Relaxed surfaces of Cu2TeS (Pca21)

Miller indices refer to the conventional cell with roughly a = 7.1 Å, b = 5.7 Å, c = 7.4 Å. A slab's termination, or an adsorbate's site, needn't be the most stable one. Unless it was free, the lattice is the bulk crystal's, which may come from another functional.

A (100) slab (16 Cu, 8 S and 8 Te atoms), relaxed in r2SCAN with the first 12 atoms held:
32
Lattice="5.6461 0 0 0 7.4285 0 0 0 28.2047" pbc="T T F"
S 3.444 6.695 11.847
Cu 1.887 0.979 11.992
Te 0.591 4.524 12.043
Cu 4.23 2.711 12.261
Cu 4.23 6.425 13.993
Te 0.591 0.81 14.211
Cu 1.887 4.693 14.262
S 3.444 2.98 14.408
S 2.202 6.695 15.387
Cu 3.759 0.979 15.533
Te 5.055 4.524 15.583
Cu 1.416 2.711 15.802
Te 0.522 0.799 7.131
S 3.389 2.972 7.307
Cu 2.444 4.86 7.997
Te 5.157 4.49 8.341
Cu 3.928 1.009 8.392
S 2.19 6.947 8.43
Cu 1.452 2.689 8.628
Cu 1.419 6.431 10.494
Cu 3.867 4.681 10.59
Te 5.054 0.817 10.717
S 2.213 2.995 10.864
Cu 3.242 5.296 17.32
Te 5.057 0.865 17.881
S 1.994 3.419 17.866
Cu 2.049 1.225 18.07
Cu 3.905 2.868 18.866
S 2.355 6.675 18.989
Cu 0.93 4.965 19.155
Cu 4.517 6.273 19.333
Te 4.796 4.237 20.727

A (100) slab (16 Cu, 8 S and 8 Te atoms), relaxed in r2SCAN:
32
Lattice="5.6461 0 0 0 7.4285 0 0 0 26.6902" pbc="T T F"
Te 0.581 0.602 6.992
S 3.037 3.019 7.369
Cu 4.304 6.86 8.09
Cu 2.437 4.869 8.364
Cu 4.656 1.934 8.475
S 2.169 7.011 8.636
Te 5.11 4.492 8.837
Cu 1.449 2.495 8.874
Cu 1.187 6.108 10.513
Te 4.974 0.714 10.863
Cu 3.527 4.59 10.896
S 2.106 2.745 11.132
S 3.333 6.566 12.035
Cu 1.657 0.682 12.13
Te 0.492 4.311 12.276
Cu 4.088 2.638 12.478
Cu 4.088 6.353 14.212
Te 0.492 0.596 14.414
Cu 1.657 4.396 14.56
S 3.333 2.852 14.655
S 2.106 6.459 15.558
Cu 3.527 0.876 15.794
Te 4.974 4.429 15.827
Cu 1.187 2.394 16.177
Cu 1.449 6.209 17.817
Te 5.11 0.778 17.853
S 2.169 3.297 18.054
Cu 4.656 5.649 18.215
Cu 2.437 1.154 18.327
Cu 4.304 3.145 18.6
S 3.037 6.733 19.321
Te 0.581 4.316 19.698

A (001) slab (16 Cu, 8 S and 8 Te atoms), relaxed in r2SCAN with the first 16 atoms held:
32
Lattice="5.6461 0 0 0 7.0813 0 0 0 27.3852" pbc="T T F"
Cu 3.759 2.905 10.844
Cu 1.887 6.446 10.844
Te 5.055 0.686 11.013
Te 0.591 4.227 11.013
S 2.202 3.051 12.557
S 3.444 6.591 12.557
Cu 1.416 0.904 12.827
Cu 4.23 4.445 12.827
Cu 3.759 0.636 14.558
Cu 1.887 4.176 14.558
Te 5.055 2.855 14.728
Te 0.591 6.395 14.728
S 2.202 0.49 16.271
S 3.444 4.031 16.271
Cu 1.416 2.637 16.541
Cu 4.23 6.177 16.541
Te 4.867 3.105 7.183
Te 0.779 6.646 7.183
Cu 4.346 0.873 8.15
Cu 1.3 4.414 8.15
S 2.22 0.638 8.915
S 3.426 4.179 8.915
Cu 0.773 2.333 9.206
Cu 4.873 5.874 9.206
Cu 3.473 2.721 18.192
Cu 2.173 6.262 18.192
Te 5.073 0.776 18.441
Te 0.573 4.316 18.441
Cu 1.731 1.128 19.574
Cu 3.915 4.669 19.574
S 2.189 3.239 20.039
S 3.457 6.78 20.039

A (012) slab (32 Cu, 16 S and 16 Te atoms), relaxed in r2SCAN with the first 28 atoms held:
64
Lattice="7.0813 0 0 0 13.5164 0 0 0 25.6437" pbc="T T F"
Cu 2.637 4.085 10.602
Cu 0.904 10.843 10.602
S 0.49 3.281 10.809
S 3.051 10.039 10.809
Te 2.855 0.048 11.087
Te 0.686 6.807 11.087
S 4.031 2.243 11.491
S 6.591 9.001 11.491
Te 4.227 5.819 11.736
Te 6.395 12.578 11.736
Cu 6.177 1.735 12.148
Cu 4.445 8.493 12.148
Cu 6.446 4.643 12.308
Cu 4.176 11.401 12.308
Cu 2.905 3.08 13.336
Cu 0.636 9.838 13.336
Cu 0.904 6.126 13.705
Cu 2.637 12.885 13.705
S 3.051 5.322 13.912
S 0.49 12.08 13.912
Te 0.686 2.09 14.19
Te 2.855 8.848 14.19
S 6.591 4.284 14.594
S 4.031 11.042 14.594
Te 4.227 1.102 14.839
Te 6.395 7.861 14.839
Cu 4.445 3.776 15.251
Cu 6.177 10.534 15.251
S 3.261 1.208 7.477
S 0.28 7.967 7.477
Cu 0.661 5.799 7.942
Cu 2.879 12.558 7.942
Cu 1.189 1.77 7.955
Te 2.922 4.707 8
Cu 2.351 8.528 7.955
Te 0.619 11.465 8
S 6.691 0.169 8.399
S 3.931 6.927 8.399
Te 6.544 3.618 8.528
Te 4.078 10.376 8.528
Cu 4.617 0.166 9.13
Cu 4.137 2.666 9.067
Cu 6.005 6.924 9.13
Cu 6.485 9.424 9.067
Cu 0.594 0.959 10.335
Cu 2.947 7.718 10.335
Cu 4.1 6.733 15.428
Cu 6.522 13.491 15.428
Cu 0.718 4.183 16.494
Cu 2.823 10.941 16.494
Cu 0.816 1.553 16.987
Cu 2.725 8.311 16.987
S 3.038 0.753 17.067
S 0.503 7.512 17.067
Te 3.047 4.233 17.449
Te 0.494 10.991 17.449
Cu 4.588 2.218 17.691
Cu 6.276 5.776 17.705
S 4.087 6.489 17.665
Cu 6.034 8.976 17.691
Cu 4.346 12.534 17.705
S 6.535 13.247 17.665
Te 6.658 3.301 18.57
Te 3.964 10.059 18.57

A (110) slab (24 Cu, 12 S and 12 Te atoms), relaxed in r2SCAN with the first 16 atoms held:
48
Lattice="7.4285 0 0 0 9.0567 0 0 0 27.1434" pbc="T T F"
S 4.448 2.53 11.545
Cu 1.003 3.344 11.901
Cu 1.003 7.878 11.908
Te 2.904 6.12 12.254
Cu 6.449 1.846 12.492
S 4.448 8.044 12.781
Cu 6.449 6.968 13.236
Te 2.904 2.615 13.537
Te 6.618 4.425 13.606
Cu 2.735 0.072 13.907
S 0.734 8.052 14.363
Cu 2.735 5.193 14.651
Te 6.618 0.919 14.889
Cu 4.718 3.696 15.243
Cu 4.718 8.218 15.235
S 0.734 4.51 15.599
S 3.284 8.561 6.833
Te 6.731 1.484 7.387
Te 3.15 2.319 7.678
Cu 4.747 0.228 8.446
S 4.347 4.492 8.363
Cu 6.363 3.62 8.815
Te 2.367 7.909 8.952
Cu 1.016 2.254 9.152
Cu 2.555 5.394 9.282
Cu 7.167 8.999 9.371
S 0.665 4.477 9.951
Cu 3.074 1.251 10.143
Te 6.468 6.799 10.491
Cu 4.55 4.67 10.663
Cu 5.156 0.109 10.937
S 0.767 1.044 11.212
S 4.481 5.995 15.931
Cu 1.442 6.931 16.206
Cu 0.836 2.369 16.481
Te 2.754 0.241 16.653
Cu 6.788 5.788 17
S 4.379 2.563 17.192
Cu 3.453 7.098 17.773
Cu 6.269 1.646 17.861
Cu 4.731 4.785 17.992
Te 6.082 8.187 18.191
Cu 2.649 3.42 18.328
Cu 1.033 6.811 18.697
S 0.633 2.548 18.781
Te 6.864 4.721 19.465
Te 3.017 5.555 19.757
S 6.998 7.536 20.31

A (111) slab (24 Cu, 12 S and 12 Te atoms), relaxed in r2SCAN with the first 16 atoms held:
48
Lattice="9.0567 0 0 3.5198 8.6412 0 0 0 25.2132" pbc="T T F"
S 6.05 4.106 10.925
Cu 5.366 6.31 11.133
Cu 5.193 1.965 11.174
Cu 3.696 3.971 11.679
Cu 8.218 3.968 11.685
Cu 9.128 1.585 11.814
Te 2.615 1.541 12.218
Cu 11.398 7.716 12.648
Cu 6.864 7.712 12.654
Te 9.976 5.425 12.954
S 4.51 7.115 13.132
Te 6.12 0.886 13.321
S 8.044 2.482 13.657
Te 4.425 4.769 14.057
S 8.052 6.483 14.195
Cu 6.968 4.435 14.288
S 9.963 6.381 6.766
Te 6.371 3.523 7.3
Cu 8.564 4.891 7.564
Cu 2.631 6.314 8.084
Cu 9.132 7.835 8.123
Cu 4.393 4.413 8.645
Cu 6.766 1.623 9.036
Cu 6.647 5.363 9.097
Te 4.533 7.701 9.063
S 4.551 0.825 9.235
Cu 2.355 1.276 9.15
Te 9.697 3.18 9.369
S 2.557 4.772 9.884
S 8.081 0.217 10.292
Cu 10.604 6.815 10.398
Te 8.05 7.006 10.404
S 2.527 1.789 14.706
Cu 1.679 3.918 14.935
Cu 5.067 8.145 15.153
Cu 4.754 1.662 15.447
Cu 9.269 1.646 15.458
Cu 9.294 7.959 15.634
Cu 3.2 5.487 16.32
Cu 7.974 5.541 16.384
Te 11.75 8.016 16.422
Te 6.476 3.36 16.786
S 10.061 4.849 16.89
Te 6.304 7.283 17.213
S 4.563 0.328 17.37
Cu 3.427 2.291 17.54
Te 9.956 2.523 17.793
S 4.434 4.266 17.769

A (102) slab (32 Cu, 16 S and 16 Te atoms), relaxed in r2SCAN with the first 24 atoms held:
64
Lattice="5.6461 0 0 0 15.9926 0 0 0 27.1481" pbc="T T F"
S 3.444 0.951 11.609
Cu 3.759 4.753 11.669
Cu 4.23 8.455 11.655
Te 5.055 12.626 11.795
S 2.202 9.814 12.064
Cu 1.887 13.875 12.259
Te 0.591 5.845 12.432
Cu 1.416 2.06 12.495
S 2.202 4.086 13.253
Cu 1.887 7.888 13.313
Cu 1.416 11.59 13.3
Te 0.591 15.761 13.44
S 3.444 12.95 13.708
Cu 3.759 1.018 13.904
Cu 4.23 5.195 14.14
Te 5.055 8.98 14.077
S 3.444 7.222 14.898
Cu 4.23 14.726 14.944
Cu 3.759 11.024 14.958
Te 5.055 2.904 15.084
S 2.202 0.093 15.353
Cu 1.887 4.153 15.548
Te 0.591 12.116 15.722
Cu 1.416 8.331 15.784
S 4.732 15.86 7.381
Te 5.17 11.901 7.488
Te 5.43 6.25 7.634
S 2.619 3.153 8.179
S 3.488 10.283 8.373
Cu 4.012 13.952 8.398
Cu 4.217 1.611 8.609
Cu 1 4.454 8.898
Cu 4.161 8.143 8.918
Cu 1.597 11.567 9.024
Cu 3.693 4.939 9.079
Te 0.518 15.711 9.369
Cu 1.216 6.932 9.641
S 2.256 13.649 9.832
Cu 2.035 1.913 9.993
Te 0.578 9.382 10.22
S 3.269 6.691 10.498
Cu 3.78 10.701 10.602
Te 5.299 2.859 10.66
Cu 4.084 14.912 10.821
S 2.237 10.312 16.335
Cu 2.063 14.078 16.469
Te 0.395 6.029 16.563
Cu 1.401 1.84 16.666
S 3.429 3.163 16.952
Cu 3.407 7.509 17.242
Te 5.069 15.339 17.447
Cu 3.956 5.103 17.896
Cu 4.92 12.03 18.015
S 3.369 13.625 18.229
Cu 3.813 1.392 18.429
Cu 1.156 7.673 18.445
Cu 2.786 9.98 18.441
Cu 1.457 4.904 18.638
Cu 1.781 15.279 18.653
Te 0.541 2.597 19.019
S 2.9 6.509 19.27
Te 4.857 8.953 19.442
Te 0.911 11.173 19.721
S 2.232 1.015 19.944
